Relaxed surfaces of S8La9Ge2Ba (Pmma)

Miller indices refer to the conventional cell with roughly a = 6.0 Å, b = 6.0 Å, c = 60.2 Å. A slab's termination, or an adsorbate's site, needn't be the most stable one. Unless it was free, the lattice is the bulk crystal's, which may come from another functional.

A (001) slab (4 Ba, 8 Ge, 36 La and 32 S atoms), relaxed in r2SCAN:
80
Lattice="6.0204 0 0 0 6.0212 0 0 0 72.9789" pbc="T T F"
Ba 1.505 0 7.94
Ba 4.515 3.011 7.939
S 4.515 0 7.978
S 1.505 3.011 8.134
S 1.505 0 11.02
La 4.515 0 11.045
S 4.515 3.011 11.019
La 1.505 3.011 11.097
La 1.505 0 14.035
Ge 4.515 0 14.033
S 1.505 3.011 14.032
La 4.515 3.011 14.035
S 1.505 0 17.038
La 4.515 0 17.038
La 1.505 3.011 17.003
S 4.515 3.011 17.038
La 1.505 0 20.037
S 4.515 0 20.027
Ge 1.505 3.011 20.023
La 4.515 3.011 20.036
S 1.505 0 23.029
La 4.515 0 23.022
La 1.505 3.011 23.042
S 4.515 3.011 23.028
La 1.505 0 26.024
Ge 4.515 0 26.037
S 1.505 3.011 26.026
La 4.515 3.011 26.024
S 1.505 0 29.026
La 4.515 0 29.049
La 1.505 3.011 29.011
S 4.515 3.011 29.021
La 1.505 0 32.035
S 4.515 0 32.044
Ge 1.505 3.011 32.008
La 4.515 3.011 32.02
S 1.505 0 35.021
La 4.515 0 35.009
La 1.505 3.011 35.018
S 4.515 3.011 34.993
La 1.505 0 37.97
S 4.515 0 37.957
S 1.505 3.011 37.986
La 4.515 3.011 37.961
S 1.505 0 40.935
La 4.515 0 40.944
La 1.505 3.011 40.959
Ge 4.515 3.011 40.971
La 1.505 0 43.93
S 4.515 0 43.952
S 1.505 3.011 43.958
La 4.515 3.011 43.967
Ge 1.505 0 46.942
La 4.515 0 46.954
La 1.505 3.011 46.955
S 4.515 3.011 46.953
La 4.515 3.011 49.937
La 1.505 0 49.957
S 4.515 0 49.95
S 1.505 3.011 49.951
La 4.515 0 52.942
La 1.505 3.011 52.943
S 1.505 0 52.951
Ge 4.515 3.011 52.956
La 1.505 0 55.94
S 4.515 0 55.941
S 1.505 3.011 55.941
La 4.515 3.011 55.976
Ge 1.505 0 58.946
La 4.515 0 58.944
La 1.505 3.011 58.944
S 4.515 3.011 58.947
La 1.505 0 61.934
La 4.515 3.011 61.882
S 4.515 0 61.959
S 1.505 3.011 61.96
S 4.515 3.011 64.845
S 1.505 0 65.001
Ba 4.515 0 65.039
Ba 1.505 3.011 65.039

A (001) slab with BaGe2La9S6 beyond the crystal's formula (16 Ba, 32 Ge, 144 La and 126 S atoms), relaxed in r2SCAN:
318
Lattice="8.5147 0 0 0.0012 8.5147 0 0 0 133.3135" pbc="T T F"
Ba 1.095 3.221 7.912
Ba 5.293 3.222 7.912
Ba 1.096 7.419 7.912
Ba 5.294 7.42 7.912
S 7.452 1.063 8.042
S 3.194 1.063 8.146
S 7.452 5.321 8.146
La 7.452 1.063 11.047
S 1.067 3.193 11.023
S 5.322 3.193 11.023
S 1.068 7.448 11.023
S 5.322 7.448 11.023
La 3.194 1.063 11.101
La 3.195 5.321 11.121
La 7.452 5.32 11.101
S 3.194 1.063 14.035
Ge 7.452 1.063 14.043
La 1.062 3.188 14.046
La 5.327 3.188 14.046
Ge 3.195 5.321 14.043
S 7.452 5.321 14.035
La 1.062 7.453 14.046
La 5.328 7.453 14.046
La 3.194 1.063 17.01
La 7.452 1.063 17.041
S 1.066 3.192 17.045
S 5.323 3.192 17.045
La 3.195 5.321 17.05
La 7.452 5.321 17.01
S 1.066 7.449 17.045
S 5.324 7.449 17.045
Ge 3.194 1.063 20.032
S 7.452 1.063 20.034
La 1.066 3.192 20.037
La 5.323 3.192 20.038
S 3.195 5.321 20.034
Ge 7.452 5.321 20.032
La 1.067 7.449 20.038
La 5.323 7.449 20.037
La 3.194 1.063 23.044
La 7.451 1.063 23.028
S 1.066 3.192 23.032
S 5.323 3.192 23.033
La 3.195 5.321 23.027
La 7.452 5.321 23.044
S 1.066 7.449 23.033
S 5.324 7.449 23.032
S 3.194 1.063 26.029
Ge 7.451 1.063 26.038
La 1.066 3.192 26.029
La 5.323 3.192 26.03
Ge 3.195 5.321 26.038
S 7.452 5.321 26.029
La 1.066 7.449 26.03
La 5.324 7.449 26.029
La 3.194 1.063 29.014
S 1.066 3.192 29.023
S 5.323 3.192 29.029
La 7.452 5.321 29.014
S 1.066 7.449 29.029
S 5.324 7.449 29.023
La 7.451 1.063 29.05
La 3.195 5.321 29.051
Ge 3.194 1.063 32.012
S 7.451 1.063 32.045
La 1.066 3.192 32.015
La 5.323 3.192 32.031
S 3.195 5.321 32.045
Ge 7.452 5.321 32.012
La 1.066 7.449 32.031
La 5.324 7.449 32.015
La 3.194 1.063 35.014
La 7.451 1.063 35.005
S 1.066 3.192 34.996
S 5.323 3.192 35.022
La 3.195 5.321 35.005
La 7.452 5.321 35.014
S 1.066 7.449 35.022
S 5.324 7.449 34.996
S 3.194 1.064 37.984
S 7.451 1.064 37.958
La 1.066 3.192 37.966
La 5.323 3.192 37.975
S 3.195 5.321 37.958
S 7.452 5.321 37.984
La 1.066 7.45 37.975
La 5.323 7.45 37.966
La 7.451 1.064 40.95
S 5.323 3.192 40.935
La 3.194 5.321 40.95
S 1.066 7.45 40.935
La 3.194 1.064 40.966
Ge 1.065 3.192 40.967
La 7.452 5.321 40.966
Ge 5.323 7.45 40.967
La 5.323 3.192 43.929
La 1.066 7.45 43.929
S 3.194 1.064 43.957
S 7.451 1.064 43.952
La 1.065 3.192 43.966
S 3.194 5.321 43.952
S 7.452 5.321 43.957
La 5.323 7.45 43.966
La 7.451 1.064 46.95
Ge 5.323 3.192 46.942
La 3.194 5.321 46.95
Ge 1.066 7.45 46.942
La 3.194 1.064 46.951
S 1.065 3.192 46.952
La 7.452 5.321 46.951
S 5.323 7.45 46.952
S 3.194 1.064 49.947
S 7.451 1.064 49.946
La 1.065 3.192 49.938
S 3.194 5.321 49.946
S 7.452 5.321 49.947
La 5.323 7.45 49.938
La 5.323 3.192 49.953
La 1.066 7.45 49.953
La 3.194 1.064 52.943
La 7.451 1.064 52.942
Ge 1.065 3.193 52.948
S 5.323 3.193 52.943
La 3.194 5.321 52.942
La 7.451 5.321 52.943
S 1.066 7.45 52.943
Ge 5.323 7.45 52.948
S 3.193 1.064 55.936
S 7.451 1.064 55.934
La 5.322 3.193 55.931
S 3.194 5.321 55.934
S 7.451 5.321 55.936
La 1.066 7.45 55.931
La 1.065 3.193 55.968
La 5.323 7.45 55.968
La 3.193 1.064 58.934
La 7.451 1.064 58.931
Ge 5.322 3.193 58.935
La 3.194 5.321 58.931
La 7.451 5.321 58.934
Ge 1.066 7.45 58.935
S 1.065 3.193 58.955
S 5.323 7.45 58.955
S 3.193 1.064 61.936
S 7.451 1.064 61.926
La 1.065 3.193 61.898
La 5.322 3.193 61.929
S 3.194 5.321 61.926
S 7.451 5.321 61.936
La 1.066 7.45 61.929
La 5.323 7.45 61.898
S 1.065 3.193 64.882
S 5.323 7.45 64.882
S 5.322 3.193 64.967
S 1.065 7.45 64.967
Ba 3.193 1.064 65.079
Ba 7.451 1.064 65.063
Ba 3.194 5.322 65.063
Ba 7.451 5.322 65.079
Ba 1.065 3.193 68.234
Ba 5.323 7.45 68.234
S 7.45 1.064 68.347
Ba 5.322 3.193 68.25
S 3.194 5.322 68.347
Ba 1.065 7.45 68.25
S 3.193 1.064 68.431
S 7.451 5.322 68.431
La 3.193 1.065 71.416
La 7.45 1.065 71.384
S 1.065 3.193 71.378
S 5.322 3.193 71.387
La 3.194 5.322 71.384
La 7.451 5.322 71.416
S 1.065 7.451 71.387
S 5.322 7.451 71.378
S 3.193 1.065 74.359
Ge 7.45 1.065 74.378
La 1.065 3.193 74.38
La 5.322 3.193 74.383
Ge 3.193 5.322 74.378
S 7.451 5.322 74.359
La 1.065 7.451 74.383
La 5.322 7.451 74.38
La 3.193 1.065 77.346
La 7.451 5.322 77.346
La 7.45 1.065 77.382
S 1.064 3.193 77.378
S 5.322 3.193 77.379
La 3.193 5.322 77.382
S 1.065 7.451 77.379
S 5.322 7.451 77.378
Ge 3.193 1.065 80.365
S 7.45 1.065 80.37
La 1.064 3.193 80.37
La 5.322 3.193 80.371
S 3.193 5.322 80.37
Ge 7.451 5.322 80.365
La 1.065 7.451 80.371
La 5.322 7.451 80.37
La 3.193 1.065 83.376
La 7.45 1.065 83.361
S 1.064 3.194 83.366
S 5.322 3.194 83.367
La 3.193 5.322 83.361
La 7.451 5.322 83.376
S 1.065 7.451 83.367
S 5.322 7.451 83.366
S 3.193 1.065 86.362
Ge 7.45 1.065 86.371
La 1.064 3.194 86.363
La 5.322 3.194 86.364
Ge 3.193 5.322 86.371
S 7.451 5.322 86.362
La 1.065 7.451 86.364
La 5.322 7.451 86.363
La 3.193 1.065 89.348
La 7.45 5.322 89.348
La 7.45 1.065 89.384
S 1.064 3.194 89.356
S 5.322 3.194 89.362
La 3.193 5.322 89.384
S 1.065 7.451 89.362
S 5.322 7.451 89.356
Ge 3.192 1.065 92.346
La 1.064 3.194 92.348
Ge 7.45 5.322 92.346
La 5.322 7.451 92.348
S 7.45 1.065 92.378
La 5.321 3.194 92.364
S 3.193 5.322 92.378
La 1.065 7.451 92.364
La 3.192 1.065 95.347
La 7.45 1.065 95.338
S 1.064 3.194 95.329
La 3.193 5.322 95.338
La 7.45 5.322 95.347
S 5.322 7.451 95.329
S 5.321 3.194 95.356
S 1.065 7.451 95.356
S 3.192 1.065 98.317
S 7.45 1.065 98.291
La 1.064 3.194 98.299
La 5.321 3.194 98.309
S 3.193 5.323 98.291
S 7.45 5.323 98.317
La 1.064 7.451 98.309
La 5.322 7.451 98.299
La 3.192 1.065 101.298
La 7.45 1.065 101.283
Ge 1.064 3.194 101.301
S 5.321 3.194 101.269
La 3.193 5.323 101.283
La 7.45 5.323 101.298
S 1.064 7.451 101.269
Ge 5.322 7.451 101.301
S 3.192 1.065 104.291
S 7.45 1.065 104.285
La 1.064 3.194 104.299
La 5.321 3.194 104.263
S 3.193 5.323 104.285
S 7.45 5.323 104.291
La 1.064 7.451 104.263
La 5.322 7.451 104.299
La 3.192 1.065 107.285
La 7.449 1.065 107.284
S 1.064 3.194 107.285
Ge 5.321 3.194 107.275
La 3.193 5.323 107.284
La 7.45 5.323 107.285
Ge 1.064 7.451 107.275
S 5.322 7.451 107.285
S 3.192 1.065 110.282
S 7.45 1.065 110.281
La 1.064 3.194 110.27
La 5.321 3.194 110.286
S 3.193 5.323 110.281
S 7.45 5.323 110.282
La 1.064 7.451 110.285
La 5.322 7.451 110.27
La 3.192 1.066 113.276
La 7.449 1.066 113.276
Ge 1.064 3.194 113.282
S 5.321 3.194 113.28
La 3.193 5.322 113.276
La 7.45 5.322 113.276
S 1.064 7.451 113.279
Ge 5.322 7.451 113.282
S 3.192 1.065 116.268
S 7.449 1.065 116.268
La 1.064 3.194 116.303
La 5.321 3.194 116.264
S 3.193 5.323 116.268
S 7.45 5.323 116.268
La 1.064 7.451 116.273
La 5.322 7.451 116.303
La 3.188 1.061 119.267
La 7.454 1.061 119.267
S 1.064 3.194 119.278
Ge 5.321 3.194 119.27
La 3.188 5.327 119.267
La 7.454 5.327 119.267
Ge 1.064 7.451 119.271
S 5.322 7.452 119.278
La 1.064 3.194 122.213
La 5.321 3.194 122.192
La 5.322 7.452 122.213
S 3.193 1.067 122.291
S 7.448 1.067 122.291
S 3.194 5.321 122.291
S 7.448 5.321 122.291
La 1.064 7.452 122.266
S 1.064 3.194 125.168
S 5.322 7.451 125.168
S 1.064 7.452 125.271
Ba 3.221 1.095 125.402
Ba 7.42 1.095 125.401
Ba 3.222 5.293 125.401
Ba 7.42 5.293 125.402

A (001) slab with Ba4S4 beyond the crystal's formula (8 Ba, 8 Ge, 36 La and 36 S atoms), relaxed in r2SCAN:
88
Lattice="6.0204 0 0 0 6.0212 0 0 0 79.6797" pbc="T T F"
S 1.505 0 8.039
Ba 4.515 0 8.006
S 4.515 3.011 8.038
Ba 1.505 3.011 8.103
Ba 1.505 0 11.256
S 4.515 0 11.303
Ba 4.515 3.011 11.256
S 1.505 3.011 11.419
S 1.505 0 14.395
La 4.515 0 14.388
La 1.505 3.011 14.428
S 4.515 3.011 14.394
La 1.505 0 17.384
Ge 4.515 0 17.386
S 1.505 3.011 17.371
La 4.515 3.011 17.384
S 1.505 0 20.389
La 4.515 0 20.391
La 1.505 3.011 20.355
S 4.515 3.011 20.389
La 1.505 0 23.388
S 4.515 0 23.379
Ge 1.505 3.011 23.372
La 4.515 3.011 23.387
S 1.505 0 26.38
La 4.515 0 26.372
La 1.505 3.011 26.391
S 4.515 3.011 26.38
La 1.505 0 29.376
Ge 4.515 0 29.388
S 1.505 3.011 29.376
La 4.515 3.011 29.375
S 1.505 0 32.377
La 4.515 0 32.4
La 1.505 3.011 32.363
S 4.515 3.011 32.372
La 1.505 0 35.385
S 4.515 0 35.395
Ge 1.505 3.011 35.359
La 4.515 3.011 35.371
S 4.515 3.011 38.344
S 1.505 0 38.372
La 4.515 0 38.359
La 1.505 3.011 38.368
La 1.505 0 41.321
S 4.515 0 41.308
S 1.505 3.011 41.336
La 4.515 3.011 41.312
S 1.505 0 44.285
La 4.515 0 44.294
La 1.505 3.011 44.309
Ge 4.515 3.011 44.321
La 1.505 0 47.279
S 4.515 0 47.303
S 1.505 3.011 47.308
La 4.515 3.011 47.317
Ge 1.505 0 50.291
La 4.515 0 50.304
La 1.505 3.011 50.304
S 4.515 3.011 50.304
La 1.505 0 53.308
S 4.515 0 53.299
S 1.505 3.011 53.3
La 4.515 3.011 53.288
S 1.505 0 56.3
La 4.515 0 56.292
La 1.505 3.011 56.292
Ge 4.515 3.011 56.308
La 1.505 0 59.288
S 4.515 0 59.291
S 1.505 3.011 59.291
La 4.515 3.011 59.325
Ge 1.505 0 62.294
La 4.515 0 62.295
La 1.505 3.011 62.295
S 4.515 3.011 62.308
La 1.505 0 65.292
S 4.515 0 65.285
S 1.505 3.011 65.285
La 4.515 3.011 65.252
S 4.515 3.011 68.261
S 1.505 0 68.377
Ba 4.515 0 68.424
Ba 1.505 3.011 68.424
S 4.515 0 71.641
S 1.505 3.011 71.642
Ba 4.515 3.011 71.577
Ba 1.505 0 71.674

A (001) slab with BaGe2La9S4 beyond the crystal's formula (8 Ba, 16 Ge, 72 La and 60 S atoms), relaxed in r2SCAN:
156
Lattice="6.0204 0 0 0 6.0212 0 0 0 133.3135" pbc="T T F"
Ba 1.505 0 7.958
Ba 4.515 3.011 7.958
S 1.505 0 11.03
S 4.515 3.011 11.03
La 4.515 0 11.063
La 1.505 3.011 11.121
La 1.505 0 14.012
Ge 4.515 0 14.017
S 1.505 3.011 14.015
La 4.515 3.011 14.012
S 1.505 0 17.025
La 4.515 0 17.02
La 1.505 3.011 16.986
S 4.515 3.011 17.025
La 1.505 0 20.021
S 4.515 0 20.01
Ge 1.505 3.011 20.003
La 4.515 3.011 20.021
S 1.505 0 23.013
La 4.515 0 23.004
La 1.505 3.011 23.025
S 4.515 3.011 23.013
La 1.505 0 26.008
Ge 4.515 0 26.023
S 1.505 3.011 26.01
La 4.515 3.011 26.007
S 1.505 0 29.01
La 4.515 0 29.034
La 1.505 3.011 28.996
S 4.515 3.011 29.005
La 1.505 0 32.02
S 4.515 0 32.028
Ge 1.505 3.011 31.992
La 4.515 3.011 32.005
S 1.505 0 35.007
La 4.515 0 34.992
La 1.505 3.011 35.002
S 4.515 3.011 34.978
S 4.515 0 37.942
La 4.515 3.011 37.946
La 1.505 0 37.955
S 1.505 3.011 37.97
S 1.505 0 40.92
La 4.515 0 40.93
La 1.505 3.011 40.944
Ge 4.515 3.011 40.955
La 1.505 0 43.914
S 4.515 0 43.938
S 1.505 3.011 43.943
La 4.515 3.011 43.952
Ge 1.505 0 46.928
La 4.515 0 46.938
La 1.505 3.011 46.939
S 4.515 3.011 46.939
La 1.505 0 49.943
S 4.515 0 49.935
S 1.505 3.011 49.936
La 4.515 3.011 49.924
S 1.505 0 52.935
La 4.515 0 52.929
La 1.505 3.011 52.93
Ge 4.515 3.011 52.942
La 1.505 0 55.922
S 4.515 0 55.926
S 1.505 3.011 55.928
La 4.515 3.011 55.96
Ge 1.505 0 58.927
La 4.515 0 58.928
La 1.505 3.011 58.931
S 4.515 3.011 58.945
La 1.505 0 61.925
S 4.515 0 61.924
S 1.505 3.011 61.933
La 4.515 3.011 61.892
S 4.515 3.011 64.877
S 1.505 0 64.959
Ba 4.515 0 65.064
Ba 1.505 3.011 65.079
Ba 1.505 0 68.25
Ba 4.515 3.011 68.235
S 4.515 0 68.354
S 1.505 3.011 68.436
S 1.505 0 71.39
La 4.515 0 71.388
La 1.505 3.011 71.421
S 4.515 3.011 71.381
La 1.505 0 74.385
Ge 4.515 0 74.386
S 1.505 3.011 74.368
La 4.515 3.011 74.383
S 1.505 0 77.387
La 4.515 0 77.392
La 1.505 3.011 77.354
S 4.515 3.011 77.386
La 1.505 0 80.385
S 4.515 0 80.378
Ge 1.505 3.011 80.372
La 4.515 3.011 80.384
S 1.505 0 83.379
La 4.515 0 83.371
La 1.505 3.011 83.389
S 4.515 3.011 83.378
La 1.505 0 86.375
Ge 4.515 0 86.386
S 1.505 3.011 86.375
La 4.515 3.011 86.375
S 1.505 0 89.376
La 4.515 0 89.399
La 1.505 3.011 89.362
S 4.515 3.011 89.371
La 1.505 0 92.383
S 4.515 0 92.394
Ge 1.505 3.011 92.359
La 4.515 3.011 92.369
S 4.515 3.011 95.343
S 1.505 0 95.372
La 4.515 0 95.358
La 1.505 3.011 95.367
La 1.505 0 98.321
S 4.515 0 98.307
S 1.505 3.011 98.335
La 4.515 3.011 98.312
S 1.505 0 101.286
La 4.515 0 101.294
La 1.505 3.011 101.308
Ge 4.515 3.011 101.322
La 1.505 0 104.28
S 4.515 0 104.303
S 1.505 3.011 104.308
La 4.515 3.011 104.317
Ge 1.505 0 107.291
La 4.515 0 107.306
La 1.505 3.011 107.306
S 4.515 3.011 107.304
La 1.505 0 110.309
S 4.515 0 110.3
S 1.505 3.011 110.301
La 4.515 3.011 110.288
S 1.505 0 113.304
La 4.515 0 113.292
La 1.505 3.011 113.293
Ge 4.515 3.011 113.311
La 1.505 0 116.294
S 4.515 0 116.288
S 1.505 3.011 116.288
La 4.515 3.011 116.328
Ge 1.505 0 119.297
La 4.515 0 119.302
La 1.505 3.011 119.302
S 4.515 3.011 119.298
La 4.515 3.011 122.192
La 1.505 0 122.25
S 4.515 0 122.283
S 1.505 3.011 122.284
Ba 4.515 0 125.355
Ba 1.505 3.011 125.355
